Relaxed structures: R-3m Bi2GeTe4(0001) on P4/nmm NaMgAs(001)

6 cells of Bi2GeTe4(0001) on 5 of NaMgAs(001), with [1-210] along [100]; the film is strained by +0.8% and −3.0% in the plane and +1.8% along its normal. The learned potential PET-MAD placed the film on the substrate, for up to three pairs of terminations. DFT then relaxed up to 6 Å on each side of the interface, with the rest of the substrate held and the rest of the film rigid, and the same atoms of each slab alone.

The interface (30 As, 24 Bi, 12 Ge, 30 Mg, 30 Na and 48 Te atoms), relaxed in r2SCAN+rVV10:
174
Lattice="4.3654 0 0 0 21.8269 0 0 0 60.48" pbc="T T F"
Na 4.359 2.186 6.568
Na 4.359 6.552 6.568
Na 4.359 10.917 6.568
Na 4.359 15.283 6.568
Na 4.359 19.648 6.568
As 2.172 0.003 7.489
As 2.172 4.369 7.489
As 2.172 8.734 7.489
As 2.172 13.099 7.489
As 2.172 17.465 7.489
Mg 4.353 -0.001 9.047
Mg 2.173 2.184 9.048
Mg 4.353 4.365 9.047
Mg 2.173 6.549 9.048
Mg 4.353 8.73 9.047
Mg 2.173 10.915 9.048
Mg 4.353 13.095 9.047
Mg 2.173 15.28 9.048
Mg 4.353 17.461 9.047
Mg 2.173 19.646 9.048
As 4.358 2.185 10.577
As 4.358 6.55 10.577
As 4.358 10.916 10.577
As 4.358 15.281 10.577
As 4.358 19.646 10.577
Na 2.183 0 11.591
Na 2.183 4.365 11.591
Na 2.183 8.731 11.591
Na 2.183 13.096 11.591
Na 2.183 17.462 11.591
Na 0 2.183 13.5
Na 0 6.548 13.5
Na 0 10.913 13.5
Na 0 15.279 13.5
Na 0 19.644 13.5
As 2.183 0 14.545
As 2.183 4.365 14.545
As 2.183 8.731 14.545
As 2.183 13.096 14.545
As 2.183 17.462 14.545
Mg 0 0 16.087
Mg 2.183 2.183 16.087
Mg 0 4.365 16.087
Mg 2.183 6.548 16.087
Mg 0 8.731 16.087
Mg 2.183 10.913 16.087
Mg 0 13.096 16.087
Mg 2.183 15.279 16.087
Mg 0 17.462 16.087
Mg 2.183 19.644 16.087
As 0 2.183 17.63
As 0 6.548 17.63
As 0 10.913 17.63
As 0 15.279 17.63
As 0 19.644 17.63
Na 2.183 0 18.675
Na 2.183 4.365 18.675
Na 2.183 8.731 18.675
Na 2.183 13.096 18.675
Na 2.183 17.462 18.675
Na 0 2.183 20.584
Na 0 6.548 20.584
Na 0 10.913 20.584
Na 0 15.279 20.584
Na 0 19.644 20.584
As 2.195 0 21.625
As 2.167 4.354 21.622
As 2.211 8.728 21.616
As 2.165 13.104 21.62
As 2.196 17.462 21.622
Mg 0.015 0.004 23.173
Mg 2.172 2.178 23.18
Mg 4.346 4.362 23.17
Mg 2.193 6.537 23.17
Mg 0.034 8.73 23.153
Mg 2.191 10.919 23.169
Mg 4.344 13.097 23.167
Mg 2.172 15.281 23.176
Mg 0.015 17.456 23.17
Mg 2.206 19.644 23.158
As 4.343 2.176 24.732
As 0.017 6.547 24.714
As 0.013 10.912 24.712
As 4.345 15.283 24.727
As 0.037 19.642 24.718
Na 2.364 8.723 25.678
Na 2.008 4.298 25.773
Na 2.01 13.152 25.76
Na 2.268 17.519 25.773
Na 2.281 21.765 25.785
Te 3.431 19.666 28.43
Te 1.216 1.494 28.461
Te 3.47 5.145 28.486
Te 1.192 8.781 28.542
Te 3.467 12.401 28.492
Te 1.222 16.02 28.466
Bi 3.377 0.288 30.251
Bi 1.299 3.927 30.275
Bi 3.363 7.567 30.293
Bi 1.298 11.24 30.292
Bi 3.384 14.865 30.265
Bi 1.277 18.498 30.252
Te 3.429 2.766 32.362
Te 1.234 6.403 32.361
Te 3.43 10.057 32.353
Te 1.249 13.705 32.369
Te 3.411 17.34 32.373
Te 1.247 20.966 32.374
Ge 1.239 1.601 34.04
Ge 3.422 5.239 34.04
Ge 1.239 8.877 34.04
Ge 3.422 12.514 34.04
Ge 1.239 16.152 34.04
Ge 3.422 19.79 34.04
Te 3.425 0.401 35.706
Te 1.242 4.039 35.706
Te 3.425 7.676 35.706
Te 1.242 11.314 35.706
Te 3.425 14.952 35.706
Te 1.242 18.59 35.706
Bi 3.421 2.836 37.825
Bi 1.239 6.474 37.825
Bi 3.421 10.111 37.825
Bi 1.239 13.749 37.825
Bi 3.421 17.387 37.825
Bi 1.239 21.025 37.825
Te 1.242 1.65 39.593
Te 3.425 5.288 39.593
Te 1.242 8.926 39.593
Te 3.425 12.564 39.593
Te 1.242 16.201 39.593
Te 3.425 19.839 39.593
Te 3.426 0.337 42.829
Te 1.244 3.974 42.829
Te 3.426 7.612 42.829
Te 1.244 11.25 42.829
Te 3.426 14.888 42.829
Te 1.244 18.526 42.829
Bi 3.424 2.792 44.6
Bi 1.241 6.43 44.6
Bi 3.424 10.068 44.6
Bi 1.241 13.706 44.6
Bi 3.424 17.343 44.6
Bi 1.241 20.981 44.6
Te 1.244 1.587 46.72
Te 3.427 5.225 46.72
Te 1.244 8.863 46.72
Te 3.427 12.5 46.72
Te 1.244 16.138 46.72
Te 3.427 19.776 46.72
Ge 3.422 0.388 48.387
Ge 1.239 4.026 48.387
Ge 3.422 7.664 48.387
Ge 1.239 11.302 48.387
Ge 3.422 14.94 48.387
Ge 1.239 18.577 48.387
Te 3.427 2.857 50.038
Te 1.244 6.494 50.038
Te 3.427 10.132 50.038
Te 1.244 13.77 50.038
Te 3.427 17.408 50.038
Te 1.244 21.046 50.038
Bi 1.244 1.68 52.166
Bi 3.427 5.318 52.166
Bi 1.244 8.956 52.166
Bi 3.427 12.593 52.166
Bi 1.244 16.231 52.166
Bi 3.427 19.869 52.166
Te 3.43 0.505 53.928
Te 1.247 4.143 53.928
Te 3.43 7.78 53.928
Te 1.247 11.418 53.928
Te 3.43 15.056 53.928
Te 1.247 18.694 53.928

The strained slab of R-3m Bi2GeTe4(0001) alone (24 Bi, 12 Ge and 48 Te atoms), relaxed in r2SCAN+rVV10:
84
Lattice="4.3654 0 0 0 21.8269 0 0 0 40.32" pbc="T T F"
Te 1.25 1.499 7.446
Te 3.433 5.136 7.445
Te 1.25 8.774 7.446
Te 3.433 12.412 7.444
Te 1.251 16.05 7.445
Te 3.433 19.688 7.446
Bi 3.432 0.311 9.208
Bi 1.249 3.949 9.207
Bi 3.432 7.586 9.208
Bi 1.25 11.224 9.207
Bi 3.432 14.862 9.207
Bi 1.249 18.499 9.208
Te 3.432 2.787 11.322
Te 1.25 6.425 11.322
Te 3.433 10.063 11.322
Te 1.25 13.701 11.322
Te 3.433 17.338 11.322
Te 1.25 20.976 11.322
Ge 1.246 1.605 12.992
Ge 3.429 5.243 12.992
Ge 1.246 8.881 12.992
Ge 3.429 12.519 12.992
Ge 1.246 16.157 12.992
Ge 3.429 19.794 12.992
Te 3.431 0.405 14.659
Te 1.249 4.043 14.659
Te 3.431 7.681 14.659
Te 1.249 11.319 14.659
Te 3.431 14.957 14.659
Te 1.249 18.595 14.659
Bi 3.428 2.84 16.777
Bi 1.245 6.478 16.777
Bi 3.428 10.116 16.777
Bi 1.245 13.754 16.777
Bi 3.428 17.392 16.777
Bi 1.245 21.029 16.777
Te 1.249 1.655 18.545
Te 3.432 5.293 18.545
Te 1.249 8.93 18.545
Te 3.432 12.568 18.545
Te 1.249 16.206 18.545
Te 3.432 19.844 18.545
Te 3.433 0.341 21.781
Te 1.25 3.979 21.781
Te 3.433 7.617 21.781
Te 1.25 11.255 21.781
Te 3.433 14.892 21.781
Te 1.25 18.53 21.781
Bi 3.43 2.797 23.553
Bi 1.248 6.435 23.553
Bi 3.43 10.072 23.553
Bi 1.248 13.71 23.553
Bi 3.43 17.348 23.553
Bi 1.248 20.986 23.553
Te 1.251 1.591 25.672
Te 3.434 5.229 25.672
Te 1.251 8.867 25.672
Te 3.434 12.505 25.672
Te 1.251 16.143 25.672
Te 3.434 19.78 25.672
Ge 3.429 0.393 27.339
Ge 1.246 4.03 27.339
Ge 3.429 7.668 27.339
Ge 1.246 11.306 27.339
Ge 3.429 14.944 27.339
Ge 1.246 18.582 27.339
Te 3.434 2.861 28.991
Te 1.251 6.499 28.991
Te 3.434 10.137 28.991
Te 1.251 13.775 28.991
Te 3.434 17.412 28.991
Te 1.251 21.05 28.991
Bi 1.251 1.684 31.118
Bi 3.433 5.322 31.118
Bi 1.251 8.96 31.118
Bi 3.433 12.598 31.118
Bi 1.251 16.236 31.118
Bi 3.433 19.873 31.118
Te 3.437 0.509 32.88
Te 1.254 4.147 32.88
Te 3.437 7.785 32.88
Te 1.254 11.423 32.88
Te 3.437 15.061 32.88
Te 1.254 18.698 32.88
